Relaxed crystal structures

Mg2As2O7·2H2O (P21/c), relaxed in r2SCAN:
{"group": "P2_1/c", "cell": {"a": 6.468, "b": 14.135, "c": 9.667, "beta": 127.91}, "sites": [["Mg", "4e", 0.1729, 0.1157, 0.4133], ["Mg", "4e", 0.3184, 0.7468, 0.8601], ["H", "4e", -0.0637, 0.4529, 0.291], ["H", "4e", 0.1332, 0.0268, 0.7517], ["H", "4e", 0.319, 0.1926, 0.8282], ["H", "4e", 0.4432, 0.6371, 0.6301], ["As", "4e", 0.1081, 0.1842, 0.0543], ["As", "4e", 0.3933, 0.5797, 0.1541], ["O", "4e", -0.0009, 0.0025, 0.2446], ["O", "4e", 0.0319, 0.2124, 0.1877], ["O", "4e", 0.1391, 0.6532, 0.6497], ["O", "4e", 0.1979, 0.6501, 0.1677], ["O", "4e", 0.2964, 0.0802, 0.1383], ["O", "4e", 0.3002, 0.032, 0.6235], ["O", "4e", 0.3097, 0.2328, 0.5734], ["O", "4e", 0.4552, 0.6266, 0.0233], ["O", "4e", 0.4806, 0.1619, 0.9233]]}

Mg8Be(AsO3)(As2O7)3(AsO4)·8H2O (P1), no spin, relaxed in r2SCAN:
{"group": "P1", "cell": {"a": 6.524, "b": 14.105, "c": 9.678, "alpha": 87.51, "beta": 128.58, "gamma": 91.61}, "sites": [["Be", "1a", 0.2972, 0.9806, 0.1754], ["Mg", "1a", 0.1995, 0.1351, 0.3985], ["Mg", "1a", 0.8345, 0.6165, 0.0824], ["Mg", "1a", 0.8052, 0.8744, 0.5539], ["Mg", "1a", 0.1744, 0.381, 0.92], ["Mg", "1a", 0.3333, 0.7505, 0.8585], ["Mg", "1a", 0.68, 0.2568, 0.6447], ["Mg", "1a", 0.6705, 0.2485, 0.1527], ["Mg", "1a", 0.3262, 0.7431, 0.3548], ["H", "1a", 0.923, 0.449, 0.2818], ["H", "1a", 0.8361, 1.0151, 0.0871], ["H", "1a", 0.0825, 0.5474, 0.7151], ["H", "1a", 0.0975, 0.0477, 0.8978], ["H", "1a", 0.3866, 0.0129, 0.9824], ["H", "1a", 0.8603, 0.5237, 0.7262], ["H", "1a", 0.7549, 0.0405, 0.2021], ["H", "1a", 0.1438, 0.4687, 0.2663], ["H", "1a", 0.3021, 0.1991, 0.8354], ["H", "1a", 0.7041, 0.6907, 0.6762], ["H", "1a", 0.5739, 0.808, 0.1872], ["H", "1a", 0.3239, 0.3216, 0.3319], ["H", "1a", 0.502, 0.6171, 0.6415], ["H", "1a", 0.5382, 0.1557, 0.8585], ["H", "1a", 0.567, 0.3754, 0.3814], ["H", "1a", 0.6194, 0.8904, 0.096], ["As", "1a", 0.0763, 0.1839, 0.0641], ["As", "1a", 0.9026, 0.6785, 0.4393], ["As", "1a", 0.9059, 0.8258, 0.9359], ["As", "1a", 0.1072, 0.3188, 0.5598], ["As", "1a", 0.3984, 0.5787, 0.1497], ["As", "1a", 0.7835, 0.0821, 0.4828], ["As", "1a", 0.6039, 0.4227, 0.8495], ["As", "1a", 0.3876, 0.9158, 0.6257], ["O", "1a", 0.7192, 0.9957, 0.1131], ["O", "1a", 0.9973, 0.4983, 0.2498], ["O", "1a", 0.2298, 0.9994, 0.9741], ["O", "1a", 0.0095, 0.496, 0.7441], ["O", "1a", 0.0097, 0.2378, 0.185], ["O", "1a", 0.9945, 0.6997, 0.3139], ["O", "1a", 0.9794, 0.7968, 0.8041], ["O", "1a", 0.0382, 0.2903, 0.6982], ["O", "1a", 0.1416, 0.6571, 0.6523], ["O", "1a", 0.8415, 0.1585, 0.8524], ["O", "1a", 0.8448, 0.3463, 0.3545], ["O", "1a", 0.1479, 0.8645, 0.1411], ["O", "1a", 0.2062, 0.6509, 0.1593], ["O", "1a", 0.8191, 0.1332, 0.3284], ["O", "1a", 0.8003, 0.3558, 0.8372], ["O", "1a", 0.1939, 0.8585, 0.6608], ["O", "1a", 0.15, 0.0732, 0.1727], ["O", "1a", 0.7089, 0.5759, 0.3622], ["O", "1a", 0.7023, 0.9266, 0.8334], ["O", "1a", 0.2945, 0.4233, 0.6367], ["O", "1a", 0.286, 0.0232, 0.5496], ["O", "1a", 0.6878, 0.5361, 0.8707], ["O", "1a", 0.5927, 0.9769, 0.3561], ["O", "1a", 0.2996, 0.4678, 0.1208], ["O", "1a", 0.3079, 0.2377, 0.579], ["O", "1a", 0.713, 0.7401, 0.9242], ["O", "1a", 0.6893, 0.7635, 0.399], ["O", "1a", 0.3038, 0.2539, 0.0798], ["O", "1a", 0.4658, 0.6283, 0.0216], ["O", "1a", 0.5619, 0.1579, 0.4645], ["O", "1a", 0.5394, 0.3747, 0.9802], ["O", "1a", 0.4592, 0.8504, 0.5204], ["O", "1a", 0.4679, 0.166, 0.9207], ["O", "1a", 0.561, 0.652, 0.5831], ["O", "1a", 0.5221, 0.8305, 0.0732], ["O", "1a", 0.4746, 0.3571, 0.4277]]}
